Relaxed structures from a DFT study of randomly placed H atoms on N sites in W2N (I41/amd); 6.2 per 100 lattice sites, or 19% of the N sites

They can include metastable forms, forms that only their symmetry keeps from distorting, and reference structures, such as a clean host or a free molecule. Many lattices were held, and may come from another functional. Learned potentials proposed many of the starting structures, and made any amorphous part.

A periodic cell (12 H, 52 N and 128 W atoms), relaxed in PBEsol with the lattice free:
192
Lattice="-6.3003 -10.5048 -3.9867 10.5016 -6.3082 -3.9745 2.1099 -6.2995 11.9358" pbc="T T T"
W 2.102 -14.712 -6.12
N 4.217 -14.682 -5.993
W 4.221 -12.564 -5.864
W 4.208 -16.807 -5.838
W -2.115 -12.614 -4.182
W 2.128 -12.618 -4.174
W 6.289 -12.612 -4.089
N 2.072 -14.721 -3.981
N 6.275 -14.71 -3.972
W -4.194 -10.501 -3.995
N 2.087 -10.542 -3.956
W 4.189 -10.506 -3.965
W 2.101 -8.419 -3.983
W 6.293 -8.367 -4.038
N 10.461 -6.308 -3.957
W 4.183 -14.699 -3.855
N -2.097 -10.519 -3.91
N 6.303 -10.475 -3.909
W 0.003 -14.698 -3.761
W 0.003 -10.469 -3.816
W 8.41 -10.533 -3.834
W 4.214 -4.205 -2.158
N 2.099 -16.813 -2.096
W -4.206 -12.616 -2.123
N -2.103 -12.586 -2.064
N 2.104 -12.57 -2.067
W 4.192 -12.619 -2.087
W -4.186 -8.391 -2.121
W 0.06 -8.397 -2.092
W 8.405 -8.385 -2.088
W 4.21 -16.808 -2.019
N 6.312 -16.828 -2.043
W 0.006 -12.597 -2.011
N 6.322 -12.618 -1.967
W 8.439 -12.613 -2.049
N -2.043 -8.397 -2
H 2.096 -8.393 -1.998
W 4.151 -8.398 -2.046
W 6.295 -6.318 -1.977
N 2.095 -4.224 -2.017
W 6.263 -14.714 -1.853
W 2.097 -10.453 -1.862
N 6.247 -8.415 -1.918
W 2.098 -6.348 -1.901
N 6.299 -4.201 -1.885
W 2.085 -14.717 -1.85
W -2.088 -10.493 -1.805
W 6.29 -10.507 -1.812
W -2.129 -6.302 -1.797
W -4.203 -10.509 -0.172
W 8.395 -10.5 -0.169
W 4.162 -6.303 -0.183
W 8.414 -6.299 -0.219
W 0.025 -2.095 -0.177
W 4.196 -14.758 -0.076
W 0.007 -10.555 -0.08
W 4.192 -10.504 -0.093
N 0.024 -4.204 -0.08
W 4.197 -18.915 -0.034
H 4.152 -16.887 0.026
H 0.062 -16.791 -0.015
W 2.105 -16.825 0.02
W 0.006 -14.713 -0.048
N -4.183 -12.607 -0.002
H -0.007 -12.641 -0.019
N 4.153 -12.639 0.029
N -0.007 -8.441 0.014
W 2.095 -8.393 0.011
N 8.407 -8.388 0.039
W 0.007 -6.306 0.003
N 4.226 -4.203 -0.016
W 6.244 -16.83 0.064
W -2.063 -12.611 0.059
W 2.051 -12.625 0.056
W 6.291 -12.605 0.13
N 8.402 -12.592 0.062
W -2.106 -8.387 0.119
N 4.212 -8.385 0.071
W 10.498 -8.409 0.087
W 2.116 -4.222 0.123
W 6.314 -8.416 0.19
W 2.093 -14.759 1.781
W -2.084 -14.701 1.782
W 6.292 -14.719 1.807
W -2.093 -10.539 1.838
W 2.098 -10.548 1.808
W 2.106 -18.876 1.94
W 6.229 -18.924 1.874
W 6.303 -10.518 1.875
W 2.048 -6.301 1.911
N 4.161 -6.312 1.938
N -0.013 -2.113 1.926
H 4.174 -18.895 1.953
W 0.02 -16.817 1.986
W 4.211 -16.816 2.029
N 4.182 -14.732 2.03
N 8.386 -14.702 2.007
W 0.006 -12.595 1.98
N 0.015 -10.469 2.025
N 4.182 -10.507 2.026
N 8.416 -10.51 1.951
W 10.521 -10.522 1.996
H 0.003 -6.305 1.989
W 6.287 -6.306 1.985
W 0.012 -4.234 2.034
N 0.017 -14.705 2.063
W -4.24 -12.611 2.135
W 4.218 -12.608 2.137
W 0.004 -8.347 2.102
W 4.222 -4.196 2.115
W 8.409 -12.608 2.184
W 4.228 -8.407 2.181
W 8.453 -8.405 2.161
W 6.335 -21.011 3.827
W -2.116 -12.602 3.85
W 6.304 -12.602 3.842
W 2.083 -4.2 3.791
H 2.162 -18.916 3.934
W 2.129 -16.87 3.887
N 2.092 -14.754 3.917
N -2.088 -14.697 3.898
N 6.302 -14.703 3.919
W 10.511 -12.537 3.893
N -2.13 -10.505 3.941
N 2.094 -10.512 3.92
W -2.072 -8.411 3.852
W 2.067 -8.4 3.866
W 6.313 -8.363 3.875
W 4.227 -18.894 4.001
N 6.298 -18.919 3.978
W -2.086 -16.795 3.959
W 6.331 -16.813 3.979
W -4.212 -14.698 4.041
W 2.088 -12.614 3.967
N 6.352 -10.478 3.995
H 10.513 -10.439 4.036
W 0.004 -6.297 3.979
N 2.134 -6.285 4.016
W 4.264 -6.291 4.043
W 4.204 -14.709 4.142
W 8.406 -14.749 4.133
W -0.005 -10.503 4.144
W 4.216 -10.525 4.14
W 8.467 -10.499 4.073
W 0.013 -14.716 4.183
W 4.206 -8.37 5.781
W 2.107 -18.889 5.949
H -2.069 -16.809 5.944
W 0 -16.808 5.909
W 4.26 -16.811 5.872
W 8.381 -16.821 5.909
W 0.036 -12.609 5.915
W 4.149 -12.627 5.855
N 6.278 -12.638 5.946
W 0 -8.404 5.856
N 2.127 -4.209 5.905
N 2.135 -16.783 6.013
H 6.303 -16.792 5.977
W -2.089 -14.73 6.024
W 2.117 -14.668 6.032
W 6.317 -14.745 6.037
N -2.14 -12.62 5.962
H 2.088 -12.604 5.957
W 8.408 -12.622 5.985
N 10.547 -12.589 5.986
W 2.102 -10.532 6.031
W 10.495 -10.512 6.017
N 2.11 -8.402 5.968
N 6.322 -8.419 5.964
W 10.494 -14.714 6.109
W -2.094 -10.5 6.067
W 6.391 -10.513 6.119
W 2.097 -6.297 6.141
W 0.02 -14.709 7.803
W 0.002 -10.493 7.829
W 4.218 -10.501 7.814
W 2.12 -12.612 7.943
N 4.261 -12.61 7.935
W 8.432 -10.497 7.939
N 4.268 -8.389 7.881
N 0.028 -12.607 8.033
W 6.357 -12.613 8.046
H 8.41 -12.585 7.952
N 0.013 -8.355 7.976
W -2.086 -12.571 8.065
W 10.457 -12.618 8.068
W 2.117 -8.382 8.082
W 6.372 -8.385 8.06
W 2.118 -10.478 9.749
W 2.161 -6.286 9.858
N 0 -10.515 9.961
W 4.212 -8.375 9.994

A periodic cell (12 H, 52 N and 128 W atoms), relaxed in PBEsol with the lattice free:
192
Lattice="-8.4072 -4.2233 7.9543 -8.4138 4.2252 -7.9606 -0.0014 -12.5911 -7.9132" pbc="T T T"
N -8.43 -6.333 -13.883
W -8.415 -8.441 -13.773
W -10.524 -8.381 -12.043
W -6.33 -8.379 -11.987
N -10.521 -6.26 -11.86
W -12.613 -10.514 -11.752
N -10.519 -10.484 -11.813
N -6.316 -10.47 -11.843
W -4.203 -10.505 -11.801
W -8.41 -6.279 -11.786
W -8.42 -8.372 -10.096
W -4.202 -8.378 -10.108
W -8.422 -4.138 -10.078
W -12.619 -8.373 -10.028
N -10.519 -4.18 -10.007
W -8.421 0.024 -9.982
N -10.51 -8.386 -9.915
N -6.314 -8.415 -9.869
N -6.312 -4.16 -9.893
W -6.327 -6.294 -9.796
W -10.528 -10.489 -9.704
W -6.309 -10.503 -9.734
W -10.524 -6.282 -9.749
W -8.411 -6.266 -8.142
W -4.21 -6.271 -8.124
W -12.62 -6.207 -8.077
W -12.637 -10.469 -8.044
N -8.41 -8.358 -7.984
N -4.218 -8.379 -8.001
N -8.437 -4.145 -7.952
W -8.419 -2.034 -8.025
H -8.382 0.049 -7.982
W -8.398 2.131 -7.99
N -8.423 4.211 -7.95
W -14.72 -12.581 -7.884
W -8.415 -10.476 -7.915
W -4.211 -10.499 -7.948
N -12.611 -8.322 -7.898
W -10.552 -4.167 -7.883
W -10.464 0.018 -7.876
W -6.308 0.023 -7.912
N -12.603 -12.578 -7.846
W -2.109 -12.631 -7.756
W -14.709 -8.417 -7.809
W -10.52 -8.434 -7.786
W -6.313 -8.443 -7.757
W -2.105 -8.411 -7.775
W -6.317 -4.201 -7.792
W -10.501 -12.599 -7.73
W -6.316 -12.584 -7.732
W -2.111 -6.254 -6.058
W -10.523 -2.081 -6.117
W -6.317 -2.042 -6.149
W -14.717 -10.47 -6.029
W -10.465 -10.489 -5.995
W -6.316 -10.498 -5.974
W -2.147 -10.501 -6.005
W -14.715 -6.271 -5.959
N -12.613 -6.3 -5.996
N -8.421 -6.321 -6.05
W -6.311 -6.278 -5.966
N -4.221 -6.333 -6.033
N -4.223 -2.091 -5.96
W -10.49 2.087 -6.02
H -8.423 2.06 -6.006
W -6.373 2.098 -6.041
W -8.402 -12.594 -5.883
W -4.206 -12.57 -5.857
N -12.587 -10.506 -5.932
H -8.384 -10.51 -5.915
H -4.235 -10.508 -5.948
W -8.415 -8.416 -5.866
W -4.22 -8.436 -5.887
W -10.518 -6.242 -5.946
W -12.621 -4.182 -5.941
W -4.197 -4.192 -5.851
N -12.631 -2.073 -5.889
N -8.425 -2.087 -5.91
W -8.419 0 -5.921
W -12.631 -8.381 -5.787
W -8.43 -4.198 -5.83
W -12.601 -12.601 -5.734
W -2.115 -8.388 -4.161
W -10.465 -12.596 -4.065
W -6.32 -12.582 -4.098
W -6.312 -8.35 -4.087
W -2.099 -4.191 -4.134
W -10.524 -0.009 -4.085
W -6.318 0.008 -4.073
W -4.197 -10.514 -3.96
W -14.721 -8.332 -4.039
W -10.505 -8.333 -4.038
H -10.529 -6.27 -3.968
H -6.319 -6.274 -3.95
N -2.115 -6.293 -3.96
W -14.716 -4.201 -3.988
W -10.52 -4.228 -4.045
W -6.305 -4.2 -4.019
N -10.527 -2.131 -3.983
N -6.318 -2.12 -4.031
W -8.422 2.097 -3.977
N -10.494 -14.691 -3.857
N -6.293 -14.674 -3.924
W -8.417 -10.481 -3.938
N -14.72 -10.433 -3.922
N -10.509 -10.443 -3.889
N -6.299 -10.439 -3.884
W -16.779 -6.268 -3.904
W -12.612 -6.266 -3.91
W -8.415 -6.283 -3.944
W -4.262 -6.3 -3.915
H -14.715 -6.232 -3.924
N -2.086 -2.097 -3.944
W -12.618 -10.489 -3.834
W -12.626 -2.081 -3.763
W -8.416 -2.142 -3.8
W -4.201 -2.113 -3.833
W -8.406 0.003 -2.185
W -4.203 0.012 -2.161
W -8.396 -12.58 -2.101
W -12.621 -8.328 -2.137
W -8.408 -8.337 -2.148
W -8.357 -4.238 -2.095
W -4.259 -4.214 -2.066
N -6.306 -12.645 -1.98
N -6.317 -8.409 -1.989
W -4.202 -8.376 -1.988
W -10.511 -6.291 -1.969
W -6.284 -6.318 -1.958
H -14.765 -4.216 -1.994
W -12.658 -4.21 -2.039
H -6.303 -4.247 -2.028
N -2.123 -4.215 -2.023
H -14.726 -0.033 -1.978
W -12.645 0.008 -2.049
N -6.314 -0.035 -1.95
N -2.07 -0.007 -1.962
N -10.508 -12.631 -1.943
N -10.513 -8.408 -1.925
W -14.746 -6.285 -1.925
N -10.499 -4.197 -1.923
W -6.3 -2.152 -1.916
W -14.743 -2.101 -1.941
W -10.534 -2.098 -1.86
N -10.515 0.02 -1.94
W -6.301 -14.772 -1.828
W -10.499 -10.512 -1.797
W -6.285 -10.517 -1.791
W -2.105 -6.304 -1.829
W -2.083 -2.112 -1.823
W -10.508 -14.726 -1.747
W -12.671 -2.094 -0.166
W -8.381 -14.697 -0.069
W -8.401 -10.495 -0.149
W -12.628 -6.29 -0.136
W -8.406 -6.303 -0.136
W -4.204 -6.336 -0.063
W -4.214 -2.12 -0.113
N -8.401 0.005 -0.077
N -4.219 -0.02 -0.06
N -8.406 -12.6 0.016
N -12.61 -8.386 -0.017
N -8.376 -8.404 -0.032
H -4.195 -8.392 0.018
N -8.416 -4.215 0.014
W -6.307 -4.206 -0.006
N -4.162 -4.234 0.039
W -8.415 -2.117 -0.009
W -6.252 -8.414 0.107
N -12.64 -4.18 0.074
W -10.501 -8.402 0.185
W -10.514 -4.2 0.173
W -6.302 -6.333 1.784
W -10.503 -6.308 1.889
W -10.484 -2.115 1.939
W -6.358 -2.118 1.887
N -8.401 -10.518 1.952
N -8.381 -6.263 1.992
N -12.648 -2.111 1.965
H -8.406 -2.083 1.976
N -4.229 -2.089 2.011
W -8.384 -12.614 2.132
W -8.396 -8.403 2.104
W -4.188 -4.212 2.149
W -8.391 -4.138 2.108
W -12.595 -4.211 2.172
N -6.29 -6.339 3.904
W -10.496 -4.215 3.861
W -6.297 -4.205 3.978
W -8.397 -2.121 3.99
W -8.394 -6.322 4.133
W -8.35 -4.205 5.87

A periodic cell (12 H, 52 N and 128 W atoms), relaxed in PBEsol with the lattice free:
192
Lattice="-6.3098 -10.506 -3.9748 12.6063 -4.1982 0.0101 -2.0973 -6.3141 11.9428" pbc="T T T"
W -0.005 -12.616 -2.088
W -4.265 -8.403 -2.065
W -0.004 -8.394 -2.068
N -2.114 -12.598 -2.042
N 2.123 -12.645 -1.969
W 4.186 -12.606 -2.001
W 2.125 -10.499 -1.981
N -2.161 -8.406 -2.022
N 2.097 -8.377 -1.983
W 4.199 -8.401 -1.991
N 6.317 -8.447 -1.993
W 6.269 -14.642 -1.866
H 6.249 -12.596 -1.933
W -2.106 -10.501 -1.85
W 6.292 -10.549 -1.893
W -2.107 -6.296 -1.882
W 0.01 -14.708 -0.162
W -4.22 -10.504 -0.171
W -0.03 -10.507 -0.214
W 0.003 -6.306 -0.154
W 0.048 -2.108 -0.182
W 4.156 -2.107 -0.173
W 8.392 -10.5 -0.137
W 4.195 -6.357 -0.054
W 4.2 -14.699 -0.011
N -4.211 -12.603 0.027
N 0.056 -12.595 0.04
H 4.22 -12.601 -0.027
W 4.205 -10.521 -0.037
H 4.213 -8.455 -0.014
N -4.199 -8.41 0.046
N 8.349 -8.393 -0.047
W 8.417 -6.301 0.014
W 2.109 -4.223 0.032
N 8.4 -4.17 -0.015
N -0.007 -0.012 -0.001
W -6.332 -12.593 0.061
W -2.089 -12.595 0.083
W 2.165 -12.603 0.127
W 6.305 -12.589 0.065
W -2.066 -8.384 0.091
N 0.074 -8.424 0.052
W 2.18 -8.413 0.123
W 6.252 -8.393 0.118
W -2.117 -4.184 0.14
N -0.016 -4.213 0.058
N 4.217 -4.241 0.06
W 6.317 -4.244 0.214
W 10.502 -4.206 0.16
W 6.29 -14.7 1.84
W 2.113 -14.688 1.852
N -4.213 -10.496 1.945
N 0.011 -10.504 1.887
W 6.312 -10.478 1.861
W -2.089 -6.298 1.873
W 2.105 -6.324 1.877
W 6.344 -6.33 1.946
N -0.02 -2.054 1.921
W 2.1 -2.112 1.885
W 4.211 -16.817 2.019
W -2.107 -14.709 1.982
N 0.008 -14.698 1.951
W 4.203 -12.597 1.993
W -2.107 -10.498 1.96
W 2.125 -10.501 1.985
N 8.424 -10.476 1.972
W 4.205 -8.398 2.016
N 0.021 -6.297 1.955
H 8.448 -6.307 2.046
W 10.508 -6.298 1.966
N 4.205 -14.702 2.101
N 4.234 -10.506 2.053
W 8.402 -8.367 2.07
N 4.237 -6.297 2.065
W 8.432 -4.247 2.092
W -4.159 -12.606 2.152
W -0.007 -12.603 2.17
W -4.176 -8.403 2.156
W 0.02 -8.416 2.167
W -0.002 -4.188 2.163
W 4.205 -4.198 2.155
W 2.112 -16.796 3.82
W 6.341 -12.598 3.818
W 2.107 -4.204 3.835
N -6.289 -14.712 3.905
W -6.311 -12.601 3.852
W 2.105 -12.556 3.877
W -2.103 -8.455 3.909
W 2.125 -8.441 3.922
W 6.331 -8.411 3.875
W 10.484 -8.337 3.911
H -2.094 -14.7 3.99
N 2.094 -14.661 3.98
N 6.295 -14.688 3.964
W -2.107 -12.613 3.951
H -2.09 -10.537 3.956
W -0.006 -10.518 4.002
H 2.071 -10.51 3.993
N 6.213 -10.507 3.99
N -2.13 -6.291 3.996
N 2.108 -6.329 4.017
W 8.409 -6.306 4.031
H 10.476 -6.256 3.956
W -4.175 -14.716 4.066
W -0.034 -14.708 4.069
W -4.163 -10.514 4.058
W 4.103 -10.504 4.141
W 8.389 -10.508 4.096
W -0.011 -6.309 4.071
N 6.318 -6.297 4.063
W 4.191 -14.755 4.203
W 4.202 -6.299 4.171
W 0.005 -8.463 5.742
W 4.201 -16.808 5.842
W -4.2 -12.621 5.82
W -0.015 -12.598 5.78
W 8.406 -12.611 5.838
W -0.011 -4.168 5.771
W -4.261 -16.814 5.888
N 2.093 -16.831 5.926
N 6.304 -12.611 5.929
W 4.19 -8.421 5.88
W 8.395 -8.413 5.86
N 2.08 -4.194 5.937
N -2.159 -16.828 6.01
W -0.007 -16.811 5.98
W -6.309 -14.774 6.029
W -2.101 -14.731 5.989
N -6.301 -12.655 5.965
N 2.066 -12.621 5.981
W 4.189 -12.606 5.994
W -2.118 -10.508 5.965
W 2.109 -10.522 6.006
N -2.074 -8.421 6.026
N 2.075 -8.404 6.044
N 6.289 -8.394 6.002
N 10.503 -8.415 6.018
W 2.048 -18.921 6.138
W 2.078 -14.715 6.116
W 6.278 -14.72 6.103
N -2.103 -12.614 6.061
W 6.279 -10.505 6.124
W -2.12 -6.318 6.089
W 2.126 -6.306 6.132
W 6.269 -6.295 6.164
W -4.242 -14.722 7.808
W -4.203 -10.517 7.839
W -0.01 -18.874 7.887
N 4.176 -16.788 7.946
W 0.002 -14.777 7.867
W 4.182 -14.655 7.861
N 0.022 -12.656 7.913
N -4.177 -12.629 7.942
N 8.392 -12.616 7.945
W 4.195 -10.541 7.924
W 8.403 -10.514 7.852
N -0.009 -8.438 7.862
W -0.019 -6.308 7.941
W 4.197 -6.257 7.883
W 4.196 -18.918 7.994
W -6.309 -16.802 7.959
N -4.159 -16.827 7.984
H 0.012 -16.803 7.979
W 2.066 -16.831 8.045
H 4.178 -12.596 7.979
W 6.255 -12.615 8.04
W -0.005 -10.539 7.977
N 4.18 -8.399 8.01
N 8.407 -8.385 7.983
W -2.036 -16.817 8.097
W 6.302 -16.828 8.094
W 2.15 -12.612 8.083
W -2.096 -8.402 8.149
W 6.299 -8.431 8.121
W 10.5 -8.42 8.128
W -2.085 -12.591 8.172
W 2.092 -8.422 8.168
W 6.301 -14.726 9.789
W 6.3 -10.526 9.813
W -2.063 -6.313 9.843
W -2.051 -10.524 9.89
W 2.068 -10.535 9.889
H -0.013 -6.314 9.949
W 0.027 -12.583 10.037
W 4.195 -12.632 9.958
N -4.173 -10.505 9.969
H 0.018 -10.516 9.968
N 4.184 -10.543 10.047
N 8.421 -10.509 9.986
W 0.003 -8.416 9.973
W 8.403 -12.611 10.082
W 4.213 -8.425 10.108
